Relaxed structures from a DFT study of Zn on Ga's site at the Ga core of the 90° Shockley partial in GaP (F-43m)

They can include metastable forms and reference structures, such as a clean host or a free molecule. Learned potentials proposed many of the starting structures, and made any amorphous part.

The defect in the dipole's cell (Ga287P288Zn, charge +2, net moment 1 μB), relaxed in r2SCAN:
576
Lattice="18.8726 -18.9398 0.0166 21.1277 18.9398 -0.0294 0 0 15.4207" pbc="T T T"
P 19.654 -16.177 0.013
Ga 21.854 -15.372 0.02
P 15.072 -13.023 0.014
P 21.747 -13.01 0.011
Ga 17.303 -12.228 0.014
Ga 23.929 -12.159 0.007
P 10.56 -9.871 0.024
P 17.277 -9.863 0.009
Ga 19.505 -9.072 0.007
P 19.545 -6.707 0.002
P 26.158 -6.7 0
Ga 28.377 -5.953 0.019
Ga 21.771 -5.908 0
Ga 8.335 -5.814 0.02
P 28.442 -3.588 0.013
P 34.842 -3.649 -0.008
P 8.332 -3.404 0.024
Ga 3.693 -2.75 0.021
Ga 1.103 0.404 0.011
P 34.081 2.708 0.004
P 7.262 2.933 0.007
Ga 22.564 3.568 -0.012
Ga 36.308 3.556 -0.009
P 16.024 5.893 -0.002
P 22.678 5.929 -0.005
P 29.426 5.86 0.034
Ga 18.244 6.691 -0.007
Ga 24.924 6.715 0.001
Ga 31.674 6.675 0.002
P 11.67 9.062 -0.008
P 18.283 9.051 0
P 24.972 9.088 -0.001
Ga 13.88 9.817 0.025
Ga 20.498 9.858 -0.007
Ga 27.214 9.89 0.012
P 20.474 12.223 -0.01
P 27.221 12.278 -0.002
Ga 16.056 12.943 -0.007
Ga 22.692 13.02 -0.01
P 22.598 15.386 -0.02
Ga 18.135 16.145 -0.02
P 3.388 -0.385 0.066
Zn 7.281 0.657 0.132
Ga 29.41 3.471 0.088
P 13.857 12.161 0.068
Ga 30.664 -2.892 0.224
P 31.267 -0.601 0.75
P 33.335 -0.603 1.641
Ga 10.517 0.639 1.789
P 16.33 -16.177 1.935
Ga 18.545 -15.373 1.941
P 18.428 -13.016 1.938
P 25.016 -12.911 1.942
Ga 13.913 -12.268 1.943
Ga 20.642 -12.221 1.938
P 13.912 -9.883 1.938
P 20.611 -9.861 1.932
P 27.213 -9.825 1.922
Ga 16.155 -9.083 1.938
Ga 22.819 -9.053 1.934
Ga 29.439 -9.125 1.93
P 29.435 -6.795 1.935
P 16.2 -6.709 1.938
P 22.855 -6.699 1.927
P 9.459 -6.643 1.948
Ga 11.727 -5.89 1.905
Ga 18.445 -5.921 1.931
Ga 25.071 -5.925 1.925
P 18.569 -3.554 1.93
P 25.166 -3.565 1.918
P 4.878 -3.513 1.947
P 11.816 -3.513 1.869
Ga 33.758 -2.925 1.932
Ga 14.119 -2.754 1.909
Ga 27.382 -2.818 1.934
Ga 20.816 -2.749 1.918
P 27.703 -0.459 1.864
P 14.441 -0.399 1.882
P 21.124 -0.395 1.897
Ga 16.71 0.39 1.896
Ga 23.394 0.41 1.851
Ga 37.774 0.407 1.887
P 16.988 2.743 1.911
P 4.073 2.773 1.939
P 23.682 2.761 1.904
P 10.431 2.93 1.901
Ga 32.837 3.425 1.932
Ga 19.223 3.55 1.911
Ga 25.967 3.524 1.915
Ga 12.682 3.614 1.914
Ga 6.201 3.703 1.935
P 32.791 5.828 1.921
P 19.339 5.909 1.92
P 26.046 5.897 1.922
P 12.731 5.952 1.918
Ga 14.954 6.693 1.928
Ga 21.567 6.715 1.92
Ga 8.345 6.787 1.894
P 14.974 9.039 1.945
P 21.613 9.079 1.922
P 28.334 9.062 1.94
Ga 17.181 9.832 1.928
Ga 23.843 9.877 1.923
P 17.153 12.188 1.928
P 23.832 12.246 1.918
Ga 19.353 12.996 1.918
Ga 26.065 13.056 1.923
P 19.249 15.357 1.905
Ga 21.445 16.165 1.903
P 21.139 18.529 1.894
Ga 9.438 -9.044 1.953
Ga 31.633 -6.053 2.039
Ga 7.117 -2.658 1.98
Ga 4.517 0.424 2.005
Ga 28.304 6.669 1.964
P 30.486 2.652 2.066
P 31.593 -3.716 2.172
P 6.863 -0.308 2.152
Ga 29.858 0.364 2.374
P 11.245 -0.403 3.712
Ga 26.593 0.386 3.742
Ga 34.311 0.382 3.714
P 28.333 -3.763 3.848
P 21.89 -3.55 3.844
Ga 24.115 -2.76 3.841
Ga 10.709 -2.732 3.808
P 24.381 -0.403 3.813
P 36.613 -0.419 3.756
Ga 1.089 0.405 3.836
Ga 20.027 0.404 3.832
P 34.053 2.729 3.837
P 13.713 2.764 3.829
P 20.315 2.757 3.834
Ga 15.935 3.546 3.844
Ga 36.302 3.543 3.826
Ga 22.567 3.556 3.832
P 22.679 5.921 3.842
P 9.44 6.055 3.824
Ga 18.247 6.693 3.848
Ga 24.925 6.709 3.846
P 24.971 9.084 3.847
Ga 20.495 9.854 3.849
P 20.466 12.215 3.845
Ga 22.682 13.01 3.841
P 22.575 15.371 3.831
Ga 18.136 16.164 3.824
P 19.647 -16.178 3.869
Ga 21.843 -15.369 3.88
P 15.069 -13.034 3.865
P 21.737 -13.014 3.87
Ga 17.301 -12.237 3.864
Ga 23.924 -12.186 3.882
P 10.558 -9.879 3.876
P 17.279 -9.872 3.861
P 23.898 -9.844 3.867
Ga 12.798 -9.06 3.866
Ga 19.506 -9.078 3.859
Ga 26.107 -9.087 3.855
P 26.116 -6.753 3.855
P 12.828 -6.671 3.859
P 19.548 -6.714 3.854
Ga 28.339 -6.081 3.861
Ga 15.087 -5.896 3.863
Ga 21.771 -5.91 3.853
Ga 8.336 -5.807 3.884
P 34.85 -3.624 3.874
P 15.187 -3.519 3.872
P 8.347 -3.392 3.894
Ga 3.66 -2.765 3.861
Ga 17.469 -2.751 3.854
P 3.327 -0.404 3.858
P 17.743 -0.394 3.858
Ga 13.479 0.408 3.861
P 27.064 2.715 3.867
P 7.238 2.919 3.87
Ga 9.401 3.742 3.876
P 16.029 5.902 3.855
P 29.42 5.853 3.918
Ga 11.663 6.747 3.85
Ga 31.674 6.664 3.857
P 18.282 9.049 3.851
P 11.665 9.08 3.852
Ga 13.886 9.803 3.881
Ga 27.213 9.889 3.86
P 13.874 12.138 3.922
P 27.22 12.279 3.85
Ga 16.056 12.958 3.862
Ga 29.394 3.464 3.984
Ga 30.449 -2.92 4.101
Ga 7.7 0.624 4.186
P 29.878 -0.613 4.644
Ga 9.887 0.615 5.304
P 27.8 -0.602 5.508
P 33.43 -0.47 5.689
Ga 37.74 0.394 5.699
P 10.505 2.855 5.719
P 21.135 18.537 5.731
P 16.302 -16.187 5.787
Ga 18.524 -15.385 5.795
P 18.416 -13.026 5.795
P 25.022 -12.957 5.813
Ga 13.947 -12.233 5.795
Ga 20.63 -12.228 5.797
P 13.929 -9.861 5.788
P 20.603 -9.868 5.79
P 27.211 -9.829 5.786
Ga 9.438 -9.054 5.804
Ga 16.168 -9.073 5.786
Ga 22.81 -9.06 5.792
Ga 29.434 -9.112 5.8
P 29.434 -6.776 5.807
P 9.45 -6.657 5.806
P 16.212 -6.706 5.778
P 22.844 -6.708 5.785
Ga 11.706 -5.853 5.794
Ga 18.453 -5.917 5.778
Ga 25.06 -5.948 5.783
P 4.804 -3.565 5.79
P 18.579 -3.554 5.77
P 25.134 -3.597 5.777
P 11.758 -3.455 5.802
Ga 27.345 -2.909 5.759
Ga 33.742 -2.835 5.788
Ga 7.015 -2.712 5.802
Ga 14.076 -2.699 5.813
Ga 20.821 -2.747 5.77
P 21.111 -0.393 5.758
Ga 4.277 0.404 5.833
Ga 16.651 0.4 5.809
Ga 23.356 0.42 5.75
P 4.045 2.77 5.799
P 17.001 2.75 5.772
P 23.659 2.769 5.769
Ga 19.234 3.546 5.765
Ga 25.931 3.548 5.768
Ga 32.92 3.532 5.804
Ga 6.206 3.639 5.816
Ga 12.706 3.601 5.767
P 12.744 5.945 5.765
P 19.343 5.908 5.774
P 26.032 5.912 5.781
P 32.84 5.899 5.782
Ga 14.959 6.701 5.788
Ga 21.57 6.704 5.771
Ga 28.288 6.689 5.819
Ga 8.344 6.777 5.766
P 14.979 9.045 5.806
P 21.607 9.067 5.775
P 28.325 9.071 5.794
Ga 17.188 9.83 5.78
Ga 23.835 9.855 5.775
P 17.161 12.181 5.779
P 23.806 12.219 5.77
Ga 19.355 13.004 5.77
Ga 26.031 13.014 5.772
P 19.246 15.368 5.756
Ga 21.443 16.172 5.758
Ga 31.642 -6.043 5.862
P 31.612 -3.702 5.947
P 6.458 -0.396 5.894
P 14.347 -0.338 5.904
P 30.682 2.698 5.925
Ga 31.289 0.405 6.229
P 9.749 -0.391 7.441
Ga 10.4 -2.69 7.636
P 24.53 -0.398 7.616
Ga 26.841 0.391 7.575
Ga 34.545 0.365 7.572
Ga 9.468 3.664 7.649
P 19.633 -16.18 7.729
Ga 21.829 -15.37 7.733
P 15.072 -13.028 7.724
P 21.739 -13.01 7.727
Ga 17.301 -12.232 7.723
Ga 23.928 -12.174 7.726
P 10.558 -9.874 7.734
P 17.278 -9.867 7.715
P 23.914 -9.826 7.719
Ga 12.801 -9.07 7.716
Ga 19.504 -9.072 7.715
Ga 26.126 -9.047 7.711
P 12.844 -6.688 7.698
P 19.548 -6.708 7.708
P 26.157 -6.698 7.713
Ga 28.378 -5.956 7.728
Ga 8.264 -5.9 7.731
Ga 15.103 -5.916 7.705
Ga 21.771 -5.902 7.708
P 15.224 -3.551 7.693
P 28.443 -3.589 7.723
P 34.844 -3.648 7.703
P 8.179 -3.534 7.73
P 21.897 -3.539 7.699
Ga 3.658 -2.764 7.729
Ga 17.493 -2.762 7.699
Ga 24.126 -2.745 7.697
P 17.802 -0.409 7.689
P 36.755 -0.426 7.663
Ga 1.046 0.397 7.734
Ga 20.041 0.407 7.681
P 27.099 2.735 7.671
P 34.079 2.705 7.715
P 7.322 2.784 7.703
P 20.316 2.76 7.698
P 13.801 2.884 7.701
Ga 15.996 3.609 7.702
Ga 22.562 3.563 7.697
Ga 36.306 3.551 7.701
P 16.066 5.949 7.712
P 22.672 5.921 7.704
P 29.425 5.858 7.743
P 9.449 5.996 7.673
Ga 11.664 6.729 7.69
Ga 18.274 6.722 7.704
Ga 24.915 6.699 7.711
Ga 31.674 6.673 7.712
P 11.667 9.061 7.7
P 18.295 9.073 7.711
P 24.952 9.065 7.709
Ga 13.879 9.818 7.735
Ga 20.506 9.865 7.703
Ga 27.189 9.852 7.722
P 20.469 12.225 7.701
P 27.166 12.223 7.707
Ga 16.057 12.944 7.703
Ga 22.683 13.014 7.7
P 22.573 15.375 7.692
Ga 18.138 16.146 7.691
P 3.294 -0.408 7.787
Ga 7.557 0.403 7.778
Ga 29.408 3.47 7.797
P 13.857 12.162 7.777
Ga 30.666 -2.894 7.933
Ga 13.358 0.588 7.913
P 31.269 -0.601 8.46
Ga 11.134 0.62 8.999
P 33.336 -0.604 9.353
P 11.771 -3.434 9.513
P 10.546 2.858 9.544
P 25.033 -12.973 9.636
Ga 20.634 -12.219 9.649
P 13.913 -9.888 9.642
P 20.609 -9.859 9.642
P 27.211 -9.839 9.63
Ga 16.157 -9.089 9.642
Ga 29.436 -9.128 9.638
Ga 22.815 -9.047 9.639
P 29.433 -6.797 9.645
P 16.207 -6.718 9.634
P 22.853 -6.693 9.635
P 9.456 -6.65 9.649
Ga 18.449 -5.924 9.635
Ga 25.07 -5.921 9.636
Ga 11.712 -5.835 9.593
P 18.581 -3.558 9.627
P 25.165 -3.561 9.628
Ga 33.759 -2.926 9.643
Ga 27.382 -2.818 9.643
Ga 14.121 -2.721 9.6
Ga 20.824 -2.745 9.623
P 27.7 -0.458 9.571
P 14.598 -0.396 9.646
P 21.14 -0.392 9.594
Ga 16.808 0.397 9.644
Ga 23.403 0.412 9.555
Ga 37.765 0.405 9.613
P 4.066 2.767 9.641
P 17.024 2.756 9.63
P 23.683 2.763 9.616
Ga 32.835 3.424 9.643
Ga 25.967 3.523 9.626
Ga 6.228 3.618 9.598
Ga 19.244 3.557 9.631
Ga 12.71 3.692 9.599
P 32.789 5.827 9.632
P 19.351 5.916 9.633
P 26.046 5.896 9.634
P 12.759 6.011 9.632
Ga 14.978 6.725 9.638
Ga 21.573 6.715 9.634
Ga 8.35 6.769 9.59
P 21.611 9.078 9.634
P 28.333 9.058 9.65
Ga 17.192 9.847 9.64
Ga 23.839 9.868 9.636
P 17.156 12.199 9.641
P 23.815 12.234 9.631
Ga 19.356 13.001 9.632
Ga 26.044 13.031 9.637
P 19.248 15.36 9.621
Ga 21.442 16.165 9.623
P 21.125 18.527 9.634
P 16.323 -16.179 9.651
Ga 18.535 -15.373 9.656
P 18.423 -13.017 9.65
Ga 13.912 -12.272 9.651
Ga 9.44 -9.048 9.664
Ga 31.632 -6.054 9.749
P 4.83 -3.54 9.663
Ga 7.061 -2.719 9.694
Ga 4.42 0.415 9.697
Ga 28.304 6.666 9.676
P 14.986 9.064 9.658
P 6.718 -0.356 9.808
P 30.484 2.652 9.776
P 31.593 -3.717 9.883
Ga 29.856 0.364 10.082
P 11.211 -0.342 11.244
Ga 34.306 0.382 11.429
P 12.832 -6.669 11.531
P 15.212 -3.547 11.539
Ga 10.731 -2.675 11.489
P 24.381 -0.4 11.524
P 36.607 -0.42 11.479
Ga 13.485 0.401 11.534
Ga 26.593 0.386 11.453
P 34.05 2.73 11.55
P 13.715 2.769 11.519
Ga 15.936 3.547 11.548
Ga 36.3 3.543 11.541
Ga 22.577 3.561 11.549
Ga 9.473 3.704 11.461
P 9.455 6.028 11.512
Ga 18.135 16.165 11.54
P 19.651 -16.177 11.581
Ga 21.847 -15.368 11.584
P 15.067 -13.035 11.576
P 21.738 -13.013 11.576
Ga 17.299 -12.236 11.576
Ga 23.926 -12.191 11.557
P 10.559 -9.878 11.587
P 17.278 -9.872 11.57
P 23.899 -9.847 11.562
Ga 12.798 -9.059 11.56
Ga 19.504 -9.077 11.569
Ga 26.108 -9.09 11.559
P 26.115 -6.754 11.563
P 19.548 -6.713 11.563
Ga 28.338 -6.081 11.571
Ga 15.097 -5.914 11.556
Ga 21.769 -5.907 11.562
Ga 8.344 -5.809 11.582
P 28.331 -3.763 11.558
P 34.849 -3.623 11.588
P 21.89 -3.547 11.554
P 8.367 -3.393 11.582
Ga 3.666 -2.769 11.591
Ga 17.493 -2.76 11.552
Ga 24.116 -2.757 11.552
P 3.338 -0.407 11.604
P 17.844 -0.41 11.575
Ga 1.093 0.405 11.571
Ga 20.092 0.405 11.552
P 27.064 2.716 11.579
P 20.33 2.762 11.556
P 7.292 2.916 11.566
P 16.035 5.904 11.564
P 22.685 5.925 11.557
P 29.42 5.854 11.631
Ga 18.252 6.695 11.559
Ga 24.929 6.712 11.56
Ga 31.674 6.664 11.568
Ga 11.665 6.762 11.553
P 11.663 9.091 11.566
P 18.285 9.052 11.564
P 24.974 9.087 11.56
Ga 13.888 9.807 11.593
Ga 20.498 9.856 11.562
Ga 27.216 9.891 11.57
P 13.874 12.141 11.636
P 20.468 12.217 11.559
P 27.224 12.281 11.56
Ga 16.056 12.96 11.576
Ga 22.684 13.01 11.559
P 22.579 15.372 11.553
Ga 29.394 3.465 11.696
Ga 30.448 -2.92 11.812
Ga 7.629 0.621 11.758
P 29.875 -0.613 12.354
Ga 10.135 0.649 13.068
P 27.798 -0.602 13.219
P 11.816 -3.498 13.446
P 33.424 -0.47 13.402
Ga 37.743 0.398 13.418
P 10.468 2.921 13.417
Ga 12.698 3.608 13.441
P 16.307 -16.183 13.499
Ga 18.531 -15.382 13.507
P 18.419 -13.023 13.506
P 25.022 -12.919 13.494
Ga 13.946 -12.229 13.503
Ga 20.634 -12.227 13.505
P 13.928 -9.857 13.49
P 20.603 -9.867 13.5
P 27.217 -9.833 13.488
Ga 16.168 -9.075 13.496
Ga 22.811 -9.061 13.492
Ga 29.436 -9.106 13.513
Ga 9.441 -9.045 13.516
P 29.433 -6.772 13.52
P 16.211 -6.709 13.486
P 22.842 -6.709 13.491
P 9.466 -6.644 13.51
Ga 11.73 -5.88 13.474
Ga 18.453 -5.922 13.49
Ga 25.059 -5.949 13.492
P 18.582 -3.559 13.482
P 25.132 -3.598 13.488
P 4.859 -3.539 13.511
Ga 27.343 -2.909 13.469
Ga 14.124 -2.763 13.478
Ga 33.739 -2.834 13.5
Ga 7.098 -2.713 13.509
Ga 20.826 -2.75 13.484
P 14.464 -0.41 13.49
P 21.135 -0.396 13.489
Ga 4.396 0.416 13.524
Ga 16.737 0.393 13.486
Ga 23.372 0.421 13.473
P 16.993 2.746 13.481
P 4.076 2.775 13.492
P 23.667 2.772 13.485
Ga 19.231 3.549 13.481
Ga 32.918 3.534 13.516
Ga 25.936 3.552 13.482
Ga 6.214 3.693 13.501
P 12.739 5.949 13.472
P 19.343 5.909 13.487
P 26.037 5.918 13.495
P 32.84 5.9 13.493
Ga 14.956 6.697 13.492
Ga 21.572 6.71 13.485
Ga 28.292 6.695 13.533
Ga 8.357 6.772 13.453
P 14.978 9.041 13.518
P 21.613 9.073 13.488
P 28.331 9.08 13.506
Ga 17.187 9.827 13.491
Ga 23.844 9.866 13.489
P 17.162 12.179 13.492
P 23.826 12.234 13.484
Ga 19.355 13.004 13.484
Ga 26.057 13.035 13.488
P 19.25 15.368 13.471
Ga 21.447 16.174 13.476
P 21.142 18.538 13.458
Ga 31.641 -6.041 13.575
P 6.668 -0.38 13.605
P 30.681 2.698 13.637
P 31.61 -3.701 13.659
Ga 31.285 0.405 13.94
P 10.952 -0.329 15.157
P 24.534 -0.401 15.338
Ga 26.844 0.39 15.29
Ga 34.541 0.368 15.282
P 23.914 -9.815 15.422
Ga 12.805 -9.076 15.424
Ga 26.13 -9.049 15.416
P 12.848 -6.698 15.404
Ga 15.106 -5.925 15.418
P 15.228 -3.56 15.409
P 21.895 -3.544 15.415
Ga 17.496 -2.77 15.411
Ga 10.664 -2.708 15.367
Ga 24.125 -2.748 15.41
P 17.798 -0.415 15.408
P 36.749 -0.427 15.371
Ga 13.355 0.426 15.366
Ga 20.042 0.405 15.401
P 27.102 2.735 15.384
P 13.676 2.771 15.392
P 20.315 2.759 15.409
Ga 15.921 3.536 15.407
Ga 9.421 3.708 15.359
P 9.447 6.028 15.387
Ga 11.666 6.731 15.402
